Relaxed surfaces of DyTm2Ru2GaGe2 (Cmcm)

Miller indices refer to the conventional cell with roughly a = 4.3 Å, b = 10.6 Å, c = 14.0 Å. A slab's termination, or an adsorbate's site, needn't be the most stable one. Unless it was free, the lattice is the bulk crystal's, which may come from another functional.

A (010) slab (4 Dy, 4 Ga, 8 Ge, 8 Ru and 8 Tm atoms), relaxed in RPBE:
32
Lattice="4.3229 0 0 0 14.1812 0 0 0 24.2842" pbc="T T F"
Tm 0 1.456 7.926
Tm 0 5.635 7.926
Ge 2.161 7.768 7.957
Ge 2.161 13.504 7.957
Dy 2.161 10.636 8.25
Ga 2.161 3.545 8.717
Ru 0 8.215 9.099
Ru 0 13.057 9.099
Ru 2.161 1.157 9.785
Ru 2.161 5.934 9.785
Ga 0 10.636 10.301
Dy 0 3.545 10.759
Ge 0 0.584 10.924
Ge 0 6.507 10.924
Tm 2.161 8.659 11.213
Tm 2.161 12.613 11.213
Tm 2.161 1.568 13.071
Tm 2.161 5.522 13.071
Ge 0 7.674 13.36
Ge 0 13.598 13.36
Dy 0 10.636 13.526
Ga 0 3.545 13.983
Ru 2.161 8.247 14.499
Ru 2.161 13.024 14.499
Ru 0 1.124 15.185
Ru 0 5.967 15.185
Ga 2.161 10.636 15.567
Dy 2.161 3.545 16.034
Ge 2.161 0.678 16.327
Ge 2.161 6.413 16.327
Tm 0 8.547 16.358
Tm 0 12.725 16.358

A (010) slab with N added as an adsorbate (8 Dy, 8 Ga, 16 Ge, 1 N, 16 Ru and 16 Tm atoms), relaxed in RPBE with the first 36 atoms held:
65
Lattice="8.6459 0 0 0 14.1812 0 0 0 24.2842" pbc="T T F"
Tm 0 1.456 6.676
Tm 4.323 1.456 6.676
Tm 0 5.635 6.676
Tm 4.323 5.635 6.676
Ge 2.161 7.768 6.707
Ge 6.484 7.768 6.707
Ge 2.161 13.504 6.707
Ge 6.484 13.504 6.707
Dy 2.161 10.636 7
Dy 6.484 10.636 7
Ga 2.161 3.545 7.467
Ga 6.484 3.545 7.467
Ru 0 8.215 7.849
Ru 4.323 8.215 7.849
Ru 0 13.057 7.849
Ru 4.323 13.057 7.849
Ru 2.161 1.157 8.535
Ru 6.484 1.157 8.535
Ru 2.161 5.934 8.535
Ru 6.484 5.934 8.535
Ga 0 10.636 9.051
Ga 4.323 10.636 9.051
Dy 0 3.545 9.509
Dy 4.323 3.545 9.509
Ge 0 0.584 9.674
Ge 4.323 0.584 9.674
Ge 0 6.507 9.674
Ge 4.323 6.507 9.674
Tm 2.161 8.659 9.963
Tm 6.484 8.659 9.963
Tm 2.161 12.613 9.963
Tm 6.484 12.613 9.963
Tm 2.161 1.568 11.821
Tm 6.484 1.568 11.821
Tm 2.161 5.522 11.821
Tm 6.484 5.522 11.821
Ge 0 7.677 12.108
Ge 4.323 7.676 12.119
Ge 0 13.595 12.108
Ge 4.323 13.596 12.119
Dy 0 10.636 12.364
Dy 4.323 10.636 12.369
Ga 0 3.545 12.726
Ga 4.323 3.545 12.719
Ru 2.153 8.228 13.251
Ru 6.493 8.228 13.251
Ru 2.153 13.044 13.251
Ru 6.493 13.044 13.251
Ru 0 1.126 13.933
Ru 4.323 1.171 13.899
Ru 4.323 5.92 13.899
Ru 0 5.965 13.933
Ga 2.192 10.636 14.344
Ga 6.453 10.636 14.344
Dy 2.161 3.545 14.777
Dy 6.485 3.545 14.777
N 4.323 10.636 15.033
Ge 2.175 0.699 15.05
Ge 6.471 0.699 15.05
Ge 2.175 6.391 15.05
Ge 6.471 6.391 15.05
Tm 0 8.476 15.125
Tm 0 12.795 15.125
Tm 4.323 8.526 15.206
Tm 4.323 12.745 15.206

A (010) slab with N added as an adsorbate (8 Dy, 8 Ga, 16 Ge, 1 N, 16 Ru and 16 Tm atoms), relaxed in RPBE with the first 36 atoms held:
65
Lattice="8.6459 0 0 0 14.1812 0 0 0 24.2842" pbc="T T F"
Tm 0 1.456 6.676
Tm 4.323 1.456 6.676
Tm 0 5.635 6.676
Tm 4.323 5.635 6.676
Ge 2.161 7.768 6.707
Ge 6.484 7.768 6.707
Ge 2.161 13.504 6.707
Ge 6.484 13.504 6.707
Dy 2.161 10.636 7
Dy 6.484 10.636 7
Ga 2.161 3.545 7.467
Ga 6.484 3.545 7.467
Ru 0 8.215 7.849
Ru 4.323 8.215 7.849
Ru 0 13.057 7.849
Ru 4.323 13.057 7.849
Ru 2.161 1.157 8.535
Ru 6.484 1.157 8.535
Ru 2.161 5.934 8.535
Ru 6.484 5.934 8.535
Ga 0 10.636 9.051
Ga 4.323 10.636 9.051
Dy 0 3.545 9.509
Dy 4.323 3.545 9.509
Ge 0 0.584 9.674
Ge 4.323 0.584 9.674
Ge 0 6.507 9.674
Ge 4.323 6.507 9.674
Tm 2.161 8.659 9.963
Tm 6.484 8.659 9.963
Tm 2.161 12.613 9.963
Tm 6.484 12.613 9.963
Tm 2.161 1.568 11.821
Tm 6.484 1.568 11.821
Tm 2.161 5.522 11.821
Tm 6.484 5.522 11.821
Ge 0 7.654 12.148
Ge 4.323 7.702 12.094
Ge 0 13.618 12.148
Ge 4.323 13.569 12.094
Dy 0 10.636 12.29
Dy 4.323 10.636 12.302
Ga 0 3.545 12.571
Ga 4.323 3.545 12.783
Ru 2.158 8.229 13.274
Ru 6.488 8.229 13.274
Ru 2.158 13.043 13.274
Ru 6.488 13.043 13.274
Ru 4.323 1.112 13.894
Ru 4.323 5.978 13.894
Ru 0 1.238 13.983
Ru 0 5.853 13.983
Ga 2.151 10.636 14.349
Ga 6.495 10.636 14.349
N 0 3.545 14.612
Dy 2.148 3.545 14.893
Dy 6.498 3.545 14.893
Ge 2.2 0.66 15.077
Ge 6.446 0.66 15.077
Ge 2.2 6.431 15.077
Ge 6.446 6.431 15.077
Tm 0 8.525 15.114
Tm 4.323 8.58 15.123
Tm 0 12.747 15.114
Tm 4.323 12.691 15.123
